Relaxed structures from a DFT study of Si on Ga's site next to interstitial H in Ga2O3 (C2/m); on the Ga site with 4 O at 1.84 to 1.87 Å

They can include metastable forms, forms that only their symmetry keeps from distorting, and reference structures, such as a clean host or a free molecule. Many lattices were held, and may come from another functional. Learned potentials proposed many of the starting structures, and made any amorphous part.

A supercell with the defect (67 Ga, 1 H, 102 O and 1 Si atoms), relaxed in r2SCAN:
171
Lattice="-3.3507 -4.5598 -11.2842 -1.3888 -12.1593 5.641 -10.8679 6.0797 -5.6454" pbc="T T T"
Ga -13.511 1.517 -15.268
O -13.038 -4.54 -13.495
O -12.965 -1.5 -13.506
O -13.128 1.469 -13.474
Ga -10.159 -3.044 -12.951
Ga -10.2 -0.012 -12.952
O -9.178 -4.572 -12.651
O -9.178 -1.518 -12.661
Ga -13.442 -6.045 -12.335
Ga -13.335 -3.013 -12.339
Ga -13.444 -0.051 -12.321
O -11.532 -6.071 -11.647
O -5.38 -4.556 -11.643
O -11.491 -3.036 -11.638
O -11.521 0 -11.638
O -13.586 -7.585 -10.933
O -7.428 -6.093 -10.908
O -13.567 -4.541 -10.931
O -7.438 -3.047 -10.925
O -13.548 -1.502 -10.915
Ga -11.689 -10.636 -10.256
Ga -11.68 1.516 -10.257
Ga -11.703 -7.589 -10.25
Ga -5.523 -6.067 -10.245
Ga -11.685 -4.557 -10.241
Ga -5.546 -3.044 -10.239
Ga -11.673 -1.506 -10.228
O -9.797 -7.583 -9.937
O -3.62 -6.082 -9.936
O -9.778 -4.553 -9.917
O -9.77 -1.516 -9.91
O -9.769 1.529 -9.908
Ga -8.825 -9.115 -9.639
Ga -8.79 -6.075 -9.631
Ga -8.776 -3.037 -9.623
Ga -8.78 0.006 -9.613
O -12.038 -12.153 -9.093
O -12.044 -9.119 -9.086
O -12.056 -6.073 -9.082
O -5.892 -4.572 -9.083
O -12.037 -3.034 -9.083
O -5.904 -1.537 -9.076
O -12.028 0.014 -9.079
O -12.05 3.032 -9.083
O -5.781 -7.545 -9.003
O -8.326 -6.083 -7.857
O -8.308 -12.149 -7.85
O -8.503 -9.12 -7.842
O -8.31 -3.04 -7.849
O -8.309 0.003 -7.841
H -6.425 -9.023 -7.595
Ga -5.43 -13.597 -7.307
Ga -5.501 -10.467 -7.32
Ga -11.566 -9.123 -7.309
Si -5.521 -7.79 -7.343
Ga -11.59 -6.07 -7.306
Ga -5.442 -4.689 -7.31
Ga -11.562 -3.035 -7.311
Ga -5.437 -1.585 -7.301
Ga -11.556 0.012 -7.309
Ga -11.572 3.052 -7.307
O -4.583 -6.341 -7.066
O -4.486 -12.037 -7.02
O -10.599 -10.655 -6.991
O -4.34 -8.957 -6.989
O -10.606 -7.586 -6.992
O -10.576 -4.56 -7.017
O -4.47 -3.131 -7.006
O -10.567 -1.515 -7.023
O -10.568 1.536 -7.01
O -10.578 4.577 -7.03
Ga -8.659 -13.676 -6.688
Ga -8.687 -10.649 -6.672
Ga -8.689 -7.589 -6.69
Ga -8.665 -4.56 -6.695
Ga -2.562 -3.07 -6.678
Ga -8.66 -1.52 -6.687
Ga -8.66 1.526 -6.686
O -6.683 -7.509 -6.086
O -6.774 -13.674 -6.001
O -12.921 -9.137 -6.009
O -12.923 -6.083 -5.999
O -6.773 -4.569 -6.007
O -6.774 -1.532 -5.996
O -6.774 1.514 -5.991
O -6.798 -10.665 -5.946
O -8.842 -12.167 -5.282
O -8.81 -9.087 -5.277
O -8.821 -6.101 -5.295
O -2.73 -4.592 -5.293
O -8.827 -3.054 -5.291
O -2.714 -1.538 -5.278
O -8.828 -0.002 -5.286
O -8.825 3.041 -5.293
Ga -6.942 -12.171 -4.593
Ga -6.95 -9.16 -4.567
Ga -13.083 -7.605 -4.599
Ga -6.916 -6.074 -4.627
Ga -6.938 -3.043 -4.603
Ga -6.943 -0.003 -4.594
Ga -6.941 3.042 -4.601
O -5.029 -15.205 -4.273
O -5.034 -12.168 -4.257
O -5.039 -9.131 -4.296
O -11.173 -7.601 -4.271
O -5.016 -6.067 -4.279
O -11.161 -4.566 -4.284
O -5.034 -3.035 -4.258
O -11.146 -1.527 -4.298
O -5.035 0.001 -4.26
O -11.156 1.524 -4.269
Ga -4.041 -13.685 -3.97
Ga -4.037 -10.648 -3.985
Ga -10.165 -9.111 -3.979
Ga -4.048 -7.604 -3.997
Ga -10.166 -6.085 -3.992
Ga -4.033 -4.549 -3.958
Ga -10.164 -3.046 -3.987
Ga -4.04 -1.516 -3.964
Ga -10.168 -0.004 -3.982
Ga -10.153 3.039 -3.977
O -7.261 -7.603 -3.47
O -7.314 -10.663 -3.41
O -7.298 -4.566 -3.449
O -7.302 -1.525 -3.439
O -7.29 1.52 -3.437
O -3.589 -13.709 -2.192
O -3.583 -10.655 -2.205
O -9.69 -9.112 -2.208
O -3.584 -7.611 -2.219
O -9.707 -6.07 -2.214
O -3.573 -4.554 -2.183
O -9.727 -3.014 -2.204
O -3.562 -1.525 -2.19
O -3.572 1.52 -2.201
Ga -6.824 -7.607 -1.678
Ga -6.832 -4.562 -1.672
Ga -6.841 -1.524 -1.662
Ga -6.822 -10.673 -1.644
O -5.842 -12.206 -1.36
O -5.839 -9.136 -1.381
O -5.831 -6.081 -1.383
O -11.972 -4.512 -1.38
O -5.838 -3.042 -1.372
Ga -3.929 -9.129 -1.052
Ga -10.057 -7.593 -1.054
Ga -3.922 -6.091 -1.05
Ga -10.065 -4.543 -1.056
Ga -3.937 -12.176 -1.041
Ga -3.933 -3.038 -1.024
Ga -3.918 -0.001 -1.041
O -2.038 -9.123 -0.366
O -8.166 -7.596 -0.377
O -2.039 -6.074 -0.383
O -8.175 -4.551 -0.371
O -2.031 -3.042 -0.333
O -4.094 -7.6 0.344
O -10.221 -6.071 0.346
O -4.098 -10.639 0.357
O -4.088 -4.538 0.391
Ga -2.207 -10.64 1.048
Ga -2.19 -7.61 1.027
Ga -2.194 -4.565 1.038
O -6.433 -6.089 1.339
O -6.422 -9.115 1.367
Ga -5.429 -10.635 1.667
Ga -5.424 -7.596 1.657
O -2.565 -12.158 2.203
O -2.55 -9.115 2.2
O -2.507 -6.105 2.152
Ga -2.082 -12.125 3.974
